Relaxed structures: R-3m Sb(0001) on R-3m Y2C(0001)

3 cells of Sb(0001) on 4 of Y2C(0001), with [1-100] along [1-210]; the film is strained by −3.7% and −3.7% in the plane and +5.1% along its normal. The learned potential PET-MAD placed the film on the substrate, for up to three pairs of terminations. DFT then relaxed up to 6 Å on each side of the interface, with the rest of the substrate held and the rest of the film rigid, and the same atoms of each slab alone.

The interface (C8Sb24Y16), relaxed in r2SCAN+rVV10:
48
Lattice="7.2204 0 0 -3.6102 6.253 0 0 0 38.4" pbc="T T F"
Y 0.017 2.097 6.755
Y 3.627 2.097 6.755
Y -1.788 5.223 6.755
Y 1.822 5.223 6.755
C 1.82 1.056 8.049
C 5.43 1.056 8.049
C 0.014 4.183 8.049
C 3.625 4.183 8.049
Y 0.02 0.013 9.434
Y 3.63 0.013 9.434
Y -1.785 3.139 9.434
Y 1.825 3.139 9.434
Y 1.8 1.048 12.786
Y 5.385 1.05 12.786
Y -0.018 4.168 12.771
Y 3.588 4.155 12.786
C 3.618 0.006 14.159
C 1.779 3.101 14.158
C 5.378 3.144 14.158
C 3.59 6.252 14.152
Y -0.062 2.079 15.42
Y -1.807 5.247 15.419
Y 1.809 5.175 15.425
Y 3.589 2.085 15.563
Sb 4.764 0.106 18.149
Sb 4.711 4.125 18.143
Sb 1.26 2.082 18.153
Sb 7.189 0.019 19.85
Sb 3.583 2.105 19.808
Sb -0.029 4.189 19.902
Sb -1.192 2.126 22.095
Sb 2.35 4.221 22.09
Sb -1.234 6.245 22.098
Sb 4.789 0.027 23.741
Sb 1.179 2.111 23.741
Sb 4.789 4.195 23.741
Sb 7.196 0.027 26.119
Sb 3.585 2.111 26.119
Sb -0.025 4.195 26.119
Sb 2.379 0.025 27.698
Sb 5.99 2.11 27.698
Sb 2.379 4.194 27.698
Sb 4.791 0.028 30.151
Sb 1.181 2.112 30.151
Sb 4.791 4.197 30.151
Sb 7.195 0.026 31.733
Sb 3.585 2.11 31.733
Sb -0.025 4.194 31.733

The strained slab of R-3m Sb(0001) alone (Sb24), relaxed in r2SCAN+rVV10:
24
Lattice="7.2204 0 0 -3.6102 6.253 0 0 0 26.88" pbc="T T F"
Sb 4.784 0.023 6.641
Sb 1.175 2.107 6.641
Sb 4.787 4.192 6.643
Sb 7.191 0.025 8.222
Sb 3.582 2.109 8.223
Sb -0.027 4.192 8.223
Sb 2.379 0.02 10.673
Sb 5.99 2.105 10.674
Sb 2.38 4.189 10.673
Sb 4.786 0.023 12.247
Sb 1.175 2.107 12.247
Sb 4.786 4.192 12.247
Sb 7.192 0.023 14.626
Sb 3.582 2.107 14.626
Sb -0.028 4.192 14.626
Sb 2.376 0.022 16.204
Sb 5.987 2.106 16.204
Sb 2.376 4.19 16.204
Sb 4.788 0.024 18.657
Sb 1.178 2.109 18.657
Sb 4.788 4.193 18.657
Sb 7.192 0.022 20.239
Sb 3.582 2.106 20.239
Sb -0.028 4.191 20.239
